Relaxed structures from a DFT study of interstitial O at the metastable form of the coincidence interface of C54 TiSi2(001) with N-terminated TiN(111)

They can include metastable forms and reference structures, such as a clean host or a free molecule. Learned potentials proposed many of the starting structures, and made any amorphous part.

A slab (N76OSi80Ti97, net moment 1.2 μB), relaxed in r2SCAN with the first 59 atoms held:
254
Lattice="11.873 4.1324 0 2.3153 12.3972 0 0 0 33.23" pbc="T T F"
Ti 6.681 12.847 12.448
Ti 1.513 0.639 12.522
Ti 5.979 2.877 12.541
Ti 7.616 5.262 12.514
Ti 4.733 5.464 12.549
Ti 12.098 7.407 12.549
Ti 9.21 7.651 12.517
Ti 6.356 7.856 12.505
Ti 3.435 8.077 12.505
Ti 7.928 10.238 12.548
Ti 5.11 10.427 12.481
Ti 3.102 3.053 12.57
Ti 10.534 5.026 12.566
Ti 1.791 5.681 12.616
Ti 10.799 10.035 12.579
Ti 2.23 10.663 12.608
Ti 12.423 12.433 12.615
Ti 9.538 12.677 12.582
Ti 11.206 15.053 12.567
N 4.486 2.087 13.59
N 1.609 2.26 13.645
N 10.602 6.675 13.614
N 7.726 6.929 13.596
N 1.984 7.333 13.628
N 6.113 4.529 13.705
N 6.452 9.472 13.668
N 5.291 12.108 13.702
N 9.004 4.4 13.827
N 9.258 9.31 13.815
N 3.703 9.65 13.781
N 10.833 11.763 13.75
N 7.948 11.984 13.769
N 2.391 12.278 13.806
N 9.711 14.342 13.759
N 12.093 9.033 13.856
N 12.606 14.183 13.867
N 3.217 4.712 14.22
N 4.814 7.095 14.188
Si 4.128 8.533 15.147
Ti 4.155 11.219 15.131
Si 6.618 12.36 15.052
Ti 9.077 11.016 15.167
Si 8.97 5.514 15.3
Ti 6.744 7.011 15.324
Ti 11.276 15.274 15.314
Si 1.839 1.852 15.378
Ti 4.311 2.91 15.352
Si 6.627 4.293 15.409
Si 4.253 5.746 15.351
Ti 11.431 7.12 15.373
Si 9.136 8.355 15.383
Si 6.536 9.832 15.397
Si 11.361 12.067 15.446
Si 13.204 13.62 15.448
Si 9.004 14.188 15.393
Si 11.645 4.557 15.455
Ti 1.834 7.019 15.526
Si 11.561 9.672 15.485
Si 1.997 4.238 15.583
N 4.492 2.131 6.512
N 1.606 2.35 6.52
N 8.991 4.295 6.523
N 6.107 4.515 6.523
N 3.222 4.738 6.531
N 10.604 6.694 6.522
N 7.722 6.906 6.512
N 4.834 7.121 6.518
N 1.954 7.342 6.543
N 12.217 9.093 6.538
N 9.342 9.304 6.518
N 6.455 9.517 6.503
N 3.566 9.732 6.517
N 10.96 11.694 6.539
N 8.079 11.915 6.509
N 5.188 12.133 6.5
N 2.306 12.348 6.519
N 12.568 14.083 6.536
N 9.697 14.304 6.526
Ti 2.987 1.401 7.331
Ti 11.981 5.747 7.349
Ti 9.1 5.964 7.343
Ti 6.218 6.186 7.342
Ti 7.836 8.576 7.332
Ti 4.951 8.792 7.333
Ti 9.45 10.969 7.347
Ti 6.569 11.188 7.317
Ti 3.688 11.401 7.332
Ti 8.185 13.583 7.337
Ti 7.483 3.575 7.351
Ti 4.6 3.794 7.351
Ti 1.721 4.011 7.361
Ti 3.334 6.402 7.363
Ti 10.717 8.356 7.354
Ti 2.071 9.008 7.37
Ti 12.329 10.751 7.383
Ti 11.067 13.358 7.368
Ti 12.682 15.75 7.356
N 1.493 0.676 8.874
N 5.998 2.849 8.876
N 3.105 3.077 8.881
N 10.494 5.024 8.887
N 7.62 5.236 8.88
N 4.72 5.457 8.894
N 1.838 5.677 8.906
N 12.101 7.426 8.886
N 9.222 7.637 8.881
N 6.335 7.842 8.867
N 3.452 8.063 8.886
N 10.834 10.031 8.91
N 7.962 10.245 8.868
N 5.069 10.464 8.858
N 2.19 10.673 8.89
N 12.447 12.419 8.912
N 9.579 12.639 8.891
N 6.693 12.862 8.865
N 11.199 15.027 8.9
Ti 4.495 2.158 10.019
Ti 1.605 2.348 10.043
Ti 9 4.295 10.035
Ti 10.61 6.686 10.038
Ti 7.712 6.893 10.024
Ti 4.83 7.116 10.024
Ti 9.339 9.3 10.03
Ti 6.451 9.513 10.017
Ti 3.571 9.724 10.036
Ti 8.08 11.912 10.008
Ti 5.183 12.124 9.986
Ti 9.697 14.315 10.037
Ti 6.108 4.52 10.07
Ti 3.228 4.74 10.069
Ti 1.956 7.326 10.096
Ti 12.222 9.088 10.064
Ti 10.96 11.697 10.091
Ti 2.311 12.333 10.059
Ti 12.584 14.076 10.069
N 6.578 11.177 11.229
N 2.993 1.411 11.26
N 7.504 3.576 11.299
N 4.599 3.806 11.309
N 1.727 4.014 11.32
N 12.001 5.738 11.29
N 9.12 5.966 11.294
N 6.207 6.177 11.291
N 3.331 6.391 11.328
N 10.719 8.376 11.299
N 7.827 8.576 11.268
N 4.96 8.772 11.256
N 2.068 9.005 11.328
N 9.433 10.984 11.323
N 3.706 11.385 11.295
N 11.063 13.375 11.332
N 8.192 13.595 11.264
N 12.706 15.745 11.328
N 12.322 10.753 11.353
Ti 3.024 9.073 17.383
Ti 7.82 9.071 17.429
Si 7.786 11.81 17.412
Ti 10.167 13.198 17.431
Ti 5.479 13.253 17.376
Si 7.788 3.548 17.541
Ti 5.461 4.993 17.47
Ti 10.215 4.955 17.468
Si 5.426 7.723 17.482
Si 10.208 10.424 17.537
Si 5.454 10.579 17.474
Si 3.003 11.795 17.478
Si 12.576 14.679 17.527
Si 5.509 2.245 17.57
Si 0.787 2.264 17.625
Si 3.119 3.595 17.593
Si 3.152 6.336 17.556
Si 7.917 6.368 17.551
Si 10.183 7.659 17.59
Ti 12.63 9.09 17.652
Si 12.508 11.762 17.698
Si 3.128 2.19 19.637
Si 5.434 3.576 19.635
Si 5.525 6.379 19.604
Si 3.013 7.742 19.607
Si 7.835 7.699 19.632
Ti 5.45 9.113 19.603
Si 3.11 10.482 19.597
Si 7.874 10.486 19.574
Si 10.165 11.809 19.642
Si 5.388 11.86 19.586
Ti 7.809 13.205 19.634
Si 10.227 14.598 19.634
Ti 0.725 0.796 19.681
Si 0.689 3.544 19.736
Si 10.161 3.581 19.662
Ti 7.844 4.948 19.682
Ti 3.097 4.981 19.7
Si 10.259 6.33 19.674
Ti 10.225 9.076 19.707
Ti 12.552 13.257 19.686
Si 12.607 10.489 19.766
Ti 6.671 2.906 21.746
Ti 4.256 7.03 21.677
Si 6.675 8.373 21.729
Ti 6.628 11.151 21.698
Ti 13.766 15.302 21.736
Si 4.288 1.543 21.776
Ti 1.952 2.901 21.815
Si 9.064 4.25 21.826
Si 4.327 4.261 21.803
Si 6.601 5.638 21.813
Si 11.405 5.642 21.845
Ti 9.029 7.015 21.806
Si 1.908 8.446 21.817
Si 4.254 9.811 21.752
Si 8.969 9.784 21.79
Si 4.297 12.545 21.817
Si 9.057 12.552 21.774
Si 1.878 5.629 21.867
Si 11.393 8.406 21.891
Ti 11.359 11.153 21.86
Si 11.324 13.891 21.867
Si 4.196 5.736 23.743
Si 4.352 8.372 23.721
Si 6.761 9.728 23.782
Si 6.683 12.5 23.811
Si 1.986 1.524 23.885
Si 6.691 4.221 23.927
Si 11.38 4.225 23.873
Si 9.004 5.622 23.938
Si 8.885 8.475 23.865
Si 8.832 13.917 23.867
Si 13.677 14.039 23.877
Si 1.819 4.261 23.981
Ti 6.66 7.015 24.028
Ti 1.957 7.11 23.993
Si 11.604 9.695 24.012
Ti 4.35 11.132 24.006
Ti 8.969 11.149 24.028
Si 11.508 12.477 23.995
Ti 4.252 2.908 24.09
Ti 11.346 6.992 24.078
Ti 11.315 15.276 24.093
Si 3.205 9.018 25.648
Si 5.312 5.244 25.716
Si 2.908 5.373 25.746
Si 0.815 0.822 25.782
Si 5.617 8.877 25.773
Si 10.084 9.309 25.752
Si 6.739 11.005 25.845
Si 10.105 13.198 25.761
Si 9.232 7.117 25.941
Ti 5.618 13.255 25.923
Ti 10.252 4.755 26.041
Ti 12.637 13.453 26.036
Ti 6.138 2.734 26.088
Ti 7.745 5.061 26.114
O 4.298 2.383 26.221
Si 11.03 15.238 26.861

A slab (N76Si80Ti97, net moment 2.8 μB), relaxed in r2SCAN with the first 59 atoms held:
253
Lattice="11.873 4.1324 0 2.3153 12.3972 0 0 0 33.23" pbc="T T F"
Ti 6.681 12.847 12.448
Ti 1.513 0.639 12.522
Ti 5.979 2.877 12.541
Ti 7.616 5.262 12.514
Ti 4.733 5.464 12.549
Ti 12.098 7.407 12.549
Ti 9.21 7.651 12.517
Ti 6.356 7.856 12.505
Ti 3.435 8.077 12.505
Ti 7.928 10.238 12.548
Ti 5.11 10.427 12.481
Ti 3.102 3.053 12.57
Ti 10.534 5.026 12.566
Ti 1.791 5.681 12.616
Ti 10.799 10.035 12.579
Ti 2.23 10.663 12.608
Ti 12.423 12.433 12.615
Ti 9.538 12.677 12.582
Ti 11.206 15.053 12.567
N 4.486 2.087 13.59
N 1.609 2.26 13.645
N 10.602 6.675 13.614
N 7.726 6.929 13.596
N 1.984 7.333 13.628
N 6.113 4.529 13.705
N 6.452 9.472 13.668
N 5.291 12.108 13.702
N 9.004 4.4 13.827
N 9.258 9.31 13.815
N 3.703 9.65 13.781
N 10.833 11.763 13.75
N 7.948 11.984 13.769
N 2.391 12.278 13.806
N 9.711 14.342 13.759
N 12.093 9.033 13.856
N 12.606 14.183 13.867
N 3.217 4.712 14.22
N 4.814 7.095 14.188
Si 4.128 8.533 15.147
Ti 4.155 11.219 15.131
Si 6.618 12.36 15.052
Ti 9.077 11.016 15.167
Si 8.97 5.514 15.3
Ti 6.744 7.011 15.324
Ti 11.276 15.274 15.314
Si 1.839 1.852 15.378
Ti 4.311 2.91 15.352
Si 6.627 4.293 15.409
Si 4.253 5.746 15.351
Ti 11.431 7.12 15.373
Si 9.136 8.355 15.383
Si 6.536 9.832 15.397
Si 11.361 12.067 15.446
Si 13.204 13.62 15.448
Si 9.004 14.188 15.393
Si 11.645 4.557 15.455
Ti 1.834 7.019 15.526
Si 11.561 9.672 15.485
Si 1.997 4.238 15.583
N 4.492 2.131 6.512
N 1.606 2.35 6.52
N 8.991 4.295 6.523
N 6.107 4.516 6.523
N 3.222 4.738 6.53
N 10.604 6.694 6.522
N 7.722 6.906 6.512
N 4.834 7.121 6.518
N 1.954 7.342 6.543
N 12.217 9.093 6.538
N 9.342 9.304 6.518
N 6.456 9.517 6.503
N 3.566 9.732 6.517
N 10.96 11.694 6.539
N 8.079 11.915 6.509
N 5.188 12.133 6.5
N 2.306 12.348 6.519
N 12.568 14.083 6.536
N 9.697 14.304 6.526
Ti 2.987 1.402 7.331
Ti 11.981 5.747 7.349
Ti 9.1 5.964 7.343
Ti 6.218 6.186 7.342
Ti 7.836 8.576 7.332
Ti 4.951 8.792 7.333
Ti 9.45 10.969 7.347
Ti 6.569 11.188 7.317
Ti 3.688 11.401 7.332
Ti 8.185 13.583 7.337
Ti 7.483 3.576 7.351
Ti 4.6 3.795 7.351
Ti 1.721 4.011 7.361
Ti 3.334 6.402 7.364
Ti 10.717 8.356 7.354
Ti 2.071 9.008 7.37
Ti 12.329 10.751 7.383
Ti 11.067 13.358 7.368
Ti 12.682 15.75 7.356
N 1.493 0.676 8.874
N 5.998 2.849 8.876
N 3.106 3.077 8.881
N 10.495 5.024 8.886
N 7.62 5.236 8.88
N 4.72 5.457 8.894
N 1.838 5.677 8.906
N 12.101 7.426 8.886
N 9.222 7.636 8.881
N 6.335 7.842 8.867
N 3.452 8.063 8.886
N 10.834 10.031 8.911
N 7.962 10.245 8.867
N 5.069 10.464 8.858
N 2.19 10.673 8.89
N 12.447 12.419 8.912
N 9.58 12.639 8.891
N 6.693 12.863 8.865
N 11.199 15.027 8.9
Ti 4.495 2.157 10.019
Ti 1.605 2.348 10.043
Ti 9 4.295 10.035
Ti 10.61 6.686 10.038
Ti 7.711 6.893 10.024
Ti 4.83 7.116 10.024
Ti 9.339 9.3 10.03
Ti 6.451 9.513 10.017
Ti 3.571 9.724 10.036
Ti 8.079 11.912 10.008
Ti 5.183 12.124 9.986
Ti 9.697 14.315 10.037
Ti 6.108 4.52 10.07
Ti 3.227 4.74 10.069
Ti 1.955 7.325 10.096
Ti 12.222 9.088 10.064
Ti 10.96 11.697 10.091
Ti 2.311 12.333 10.059
Ti 12.584 14.076 10.069
N 6.578 11.177 11.229
N 2.993 1.411 11.26
N 7.504 3.576 11.299
N 4.599 3.806 11.309
N 1.727 4.014 11.32
N 12.001 5.738 11.29
N 9.12 5.966 11.294
N 6.207 6.177 11.291
N 3.331 6.391 11.328
N 10.719 8.376 11.299
N 7.827 8.576 11.268
N 4.96 8.772 11.256
N 2.068 9.005 11.328
N 9.432 10.984 11.323
N 3.706 11.385 11.295
N 11.063 13.375 11.332
N 8.192 13.595 11.264
N 12.706 15.745 11.328
N 12.322 10.753 11.353
Ti 3.024 9.073 17.386
Ti 7.82 9.069 17.43
Si 7.786 11.805 17.409
Ti 5.48 13.25 17.373
Ti 10.166 13.197 17.43
Si 7.79 3.55 17.542
Ti 5.462 4.995 17.471
Ti 10.215 4.954 17.469
Si 5.426 7.722 17.488
Si 10.208 10.424 17.536
Si 5.455 10.575 17.477
Si 3.002 11.793 17.479
Si 12.577 14.678 17.528
Si 5.506 2.248 17.566
Si 0.785 2.261 17.624
Si 3.121 3.596 17.59
Si 3.154 6.34 17.556
Si 7.917 6.368 17.553
Si 10.182 7.657 17.59
Ti 12.63 9.091 17.649
Si 12.507 11.764 17.698
Si 3.125 2.186 19.625
Si 5.443 3.578 19.63
Si 5.525 6.38 19.611
Si 3.016 7.74 19.615
Si 7.832 7.698 19.638
Ti 5.451 9.111 19.613
Si 3.115 10.481 19.604
Si 7.872 10.485 19.576
Si 10.166 11.808 19.641
Si 5.387 11.857 19.587
Ti 7.815 13.2 19.622
Si 10.233 14.598 19.633
Ti 0.727 0.795 19.683
Si 0.684 3.546 19.73
Si 10.164 3.578 19.664
Ti 7.847 4.949 19.686
Ti 3.095 4.983 19.693
Si 10.259 6.331 19.677
Ti 10.223 9.077 19.705
Ti 12.555 13.256 19.689
Si 12.607 10.49 19.763
Si 4.291 1.529 21.741
Ti 6.671 2.899 21.744
Ti 4.261 7.032 21.694
Si 6.678 8.374 21.745
Ti 6.626 11.149 21.701
Ti 13.771 15.301 21.744
Ti 1.95 2.901 21.794
Si 9.07 4.248 21.827
Si 4.332 4.275 21.777
Si 6.608 5.639 21.826
Si 11.405 5.64 21.846
Ti 9.03 7.014 21.812
Si 1.912 8.446 21.826
Si 4.253 9.81 21.767
Si 8.967 9.787 21.79
Si 4.297 12.551 21.833
Si 9.056 12.553 21.775
Si 1.878 5.635 21.861
Si 11.391 8.407 21.888
Ti 11.359 11.152 21.856
Si 11.32 13.887 21.868
Si 4.351 8.367 23.744
Si 4.174 5.712 23.763
Si 6.766 9.744 23.795
Si 6.673 12.54 23.803
Si 2.015 1.566 23.897
Si 1.815 4.249 23.945
Si 6.721 4.196 23.921
Si 11.404 4.233 23.877
Si 9.008 5.607 23.943
Si 8.883 8.482 23.867
Si 8.809 13.921 23.871
Si 13.681 14.04 23.887
Ti 4.252 2.95 23.958
Ti 1.953 7.103 24.01
Si 11.606 9.696 24.011
Ti 4.354 11.15 24.026
Ti 8.965 11.156 24.033
Si 11.518 12.465 23.99
Ti 6.668 7.012 24.05
Ti 11.342 6.997 24.073
Ti 11.332 15.271 24.089
Si 5.263 5.026 25.703
Si 3.198 9.027 25.662
Si 10.109 13.171 25.733
Si 0.875 0.794 25.779
Si 2.88 5.271 25.766
Si 5.615 8.921 25.785
Si 10.094 9.291 25.753
Si 6.712 11.069 25.842
Si 9.209 7.098 25.936
Ti 5.721 13.375 25.947
Ti 10.27 4.743 26.041
Ti 12.625 13.446 26.042
Ti 6.093 2.619 26.136
Ti 7.72 5.041 26.103
Si 11.007 15.239 26.832

A slab (N76OSi80Ti97, net moment 1.5 μB), relaxed in r2SCAN with the first 59 atoms held:
254
Lattice="11.873 4.1324 0 2.3153 12.3972 0 0 0 33.23" pbc="T T F"
Ti 6.681 12.847 12.448
Ti 1.513 0.639 12.522
Ti 5.979 2.877 12.541
Ti 7.616 5.262 12.514
Ti 4.733 5.464 12.549
Ti 12.098 7.407 12.549
Ti 9.21 7.651 12.517
Ti 6.356 7.856 12.505
Ti 3.435 8.077 12.505
Ti 7.928 10.238 12.548
Ti 5.11 10.427 12.481
Ti 3.102 3.053 12.57
Ti 10.534 5.026 12.566
Ti 1.791 5.681 12.616
Ti 10.799 10.035 12.579
Ti 2.23 10.663 12.608
Ti 12.423 12.433 12.615
Ti 9.538 12.677 12.582
Ti 11.206 15.053 12.567
N 4.486 2.087 13.59
N 1.609 2.26 13.645
N 10.602 6.675 13.614
N 7.726 6.929 13.596
N 1.984 7.333 13.628
N 6.113 4.529 13.705
N 6.452 9.472 13.668
N 5.291 12.108 13.702
N 9.004 4.4 13.827
N 9.258 9.31 13.815
N 3.703 9.65 13.781
N 10.833 11.763 13.75
N 7.948 11.984 13.769
N 2.391 12.278 13.806
N 9.711 14.342 13.759
N 12.093 9.033 13.856
N 12.606 14.183 13.867
N 3.217 4.712 14.22
N 4.814 7.095 14.188
Si 4.128 8.533 15.147
Ti 4.155 11.219 15.131
Si 6.618 12.36 15.052
Ti 9.077 11.016 15.167
Si 8.97 5.514 15.3
Ti 6.744 7.011 15.324
Ti 11.276 15.274 15.314
Si 1.839 1.852 15.378
Ti 4.311 2.91 15.352
Si 6.627 4.293 15.409
Si 4.253 5.746 15.351
Ti 11.431 7.12 15.373
Si 9.136 8.355 15.383
Si 6.536 9.832 15.397
Si 11.361 12.067 15.446
Si 13.204 13.62 15.448
Si 9.004 14.188 15.393
Si 11.645 4.557 15.455
Ti 1.834 7.019 15.526
Si 11.561 9.672 15.485
Si 1.997 4.238 15.583
O 6.579 11.188 3.744
Ti 6.57 11.188 5.363
N 6.452 9.461 6.335
N 8.125 11.939 6.339
N 5.138 12.168 6.327
N 4.492 2.132 6.493
N 1.615 2.344 6.527
N 8.991 4.294 6.535
N 6.101 4.516 6.531
N 3.228 4.743 6.542
N 10.606 6.699 6.53
N 7.719 6.916 6.518
N 4.835 7.134 6.527
N 12.215 9.088 6.549
N 9.34 9.304 6.499
N 3.567 9.733 6.497
N 10.945 11.69 6.547
N 2.317 12.346 6.527
N 12.57 14.079 6.544
N 9.688 14.295 6.534
N 1.945 7.348 6.554
Ti 3.013 1.321 7.267
Ti 7.477 3.562 7.346
Ti 4.601 3.783 7.35
Ti 11.991 5.742 7.347
Ti 9.092 5.974 7.338
Ti 6.216 6.198 7.339
Ti 7.787 8.645 7.269
Ti 5.01 8.86 7.271
Ti 9.359 10.988 7.282
Ti 3.777 11.409 7.268
Ti 8.146 13.504 7.274
Ti 1.728 4 7.359
Ti 3.34 6.418 7.362
Ti 10.704 8.362 7.352
Ti 2.081 9.016 7.368
Ti 12.311 10.752 7.383
Ti 11.056 13.352 7.365
Ti 12.696 15.75 7.351
N 6.338 7.863 8.847
N 1.51 0.664 8.855
N 5.997 2.863 8.893
N 3.107 3.091 8.9
N 10.5 5.018 8.897
N 7.624 5.243 8.889
N 4.72 5.467 8.904
N 1.838 5.677 8.922
N 12.109 7.421 8.896
N 9.236 7.629 8.898
N 3.439 8.06 8.904
N 10.843 10.023 8.93
N 8 10.22 8.909
N 5.028 10.443 8.897
N 2.178 10.665 8.91
N 12.437 12.415 8.923
N 9.56 12.631 8.872
N 6.697 12.911 8.904
N 11.191 15.026 8.91
Ti 6.455 9.538 9.939
Ti 8.052 11.903 9.93
Ti 5.206 12.109 9.909
Ti 4.493 2.167 10.008
Ti 1.616 2.344 10.033
Ti 8.998 4.295 10.029
Ti 10.618 6.675 10.033
Ti 7.718 6.903 10.016
Ti 4.827 7.128 10.016
Ti 9.348 9.289 10.018
Ti 3.558 9.717 10.023
Ti 9.682 14.318 10.024
Ti 6.111 4.532 10.069
Ti 3.228 4.749 10.067
Ti 1.948 7.322 10.098
Ti 12.227 9.085 10.062
Ti 10.952 11.688 10.084
Ti 2.315 12.319 10.054
Ti 12.57 14.072 10.067
N 6.577 11.178 11.21
N 2.994 1.406 11.258
N 7.501 3.575 11.298
N 4.601 3.811 11.314
N 1.731 4.01 11.324
N 12.008 5.733 11.288
N 9.12 5.967 11.293
N 6.207 6.186 11.289
N 3.333 6.395 11.329
N 10.723 8.372 11.306
N 7.823 8.58 11.264
N 4.965 8.78 11.25
N 2.063 9.005 11.334
N 9.428 10.984 11.321
N 3.712 11.386 11.291
N 11.054 13.371 11.33
N 8.191 13.59 11.262
N 12.707 15.744 11.328
N 12.316 10.751 11.355
Ti 3.024 9.06 17.381
Ti 7.815 9.076 17.432
Si 7.789 11.819 17.414
Ti 10.168 13.205 17.436
Ti 5.476 13.252 17.37
Ti 5.464 4.987 17.495
Ti 10.214 4.959 17.458
Si 5.426 7.713 17.491
Si 10.204 10.438 17.532
Si 5.45 10.574 17.468
Si 3.005 11.78 17.457
Si 12.569 14.673 17.521
Si 5.506 2.248 17.585
Si 0.788 2.279 17.61
Si 7.788 3.543 17.55
Si 3.119 3.59 17.601
Si 3.149 6.328 17.569
Si 7.91 6.378 17.554
Si 10.187 7.67 17.575
Ti 12.629 9.092 17.646
Si 12.51 11.764 17.693
Ti 0.723 0.796 19.625
Si 3.137 2.185 19.648
Si 10.156 3.593 19.63
Si 10.239 6.338 19.645
Si 3.043 7.728 19.627
Si 7.808 7.709 19.637
Ti 5.452 9.113 19.598
Si 3.118 10.463 19.577
Si 7.85 10.497 19.577
Si 10.155 11.821 19.626
Si 5.392 11.857 19.574
Si 0.701 3.549 19.732
Si 5.447 3.556 19.692
Ti 3.111 4.967 19.718
Ti 7.834 4.955 19.677
Si 5.516 6.379 19.651
Ti 10.212 9.086 19.69
Ti 7.795 13.207 19.65
Ti 12.556 13.247 19.681
Si 10.203 14.599 19.662
Si 12.613 10.482 19.754
Si 4.22 9.768 21.722
Ti 6.603 11.154 21.715
Si 4.274 12.544 21.738
Ti 13.751 15.284 21.678
Si 4.265 1.499 21.83
Ti 1.927 2.879 21.819
Ti 6.697 2.91 21.844
Si 9.091 4.287 21.778
Si 6.591 5.612 21.83
Si 1.877 5.651 21.838
Si 11.4 5.68 21.752
Ti 4.244 7.008 21.767
Ti 9.037 7.047 21.773
Si 1.909 8.397 21.82
Si 6.667 8.432 21.764
Si 8.957 9.794 21.772
Ti 11.356 11.164 21.827
Si 9.037 12.546 21.78
Si 11.33 13.863 21.836
Si 4.322 4.249 21.877
Si 11.4 8.456 21.86
Si 11.439 4.247 23.729
Si 4.414 8.395 23.82
Si 13.661 14.011 23.819
Si 1.741 4.318 23.898
Si 9.094 5.605 23.933
Si 4.373 5.666 23.898
Ti 6.692 7.038 23.939
Si 8.815 8.511 23.879
Si 6.628 9.782 23.95
Ti 4.227 11.156 23.889
Si 6.593 12.442 23.889
Si 8.698 13.77 23.892
Ti 11.381 15.289 23.938
Si 1.79 1.366 23.979
Ti 1.98 7.04 24.025
Ti 11.334 7.091 23.977
Si 11.574 9.791 23.994
Ti 8.999 11.137 23.953
Si 11.599 12.452 24.012
Ti 4.141 2.897 24.096
Si 6.885 4.475 24.111
Si 3.228 9.297 25.689
Si 10.065 9.309 25.715
Si 10.035 12.885 25.668
Si 2.912 5.074 25.823
Si 1.561 2.772 25.944
Ti 10.938 5.19 25.886
Si 9.175 7.059 25.893
Ti 6.614 2.777 25.972
Si 5.6 10.53 26.015
Ti 5.578 13.205 25.998
Ti 12.415 13.948 25.998
Ti 5.501 5.236 26.092
Si 5.393 7.977 26.054
Si 8.783 3.957 26.362
Si 4.178 3.122 26.733
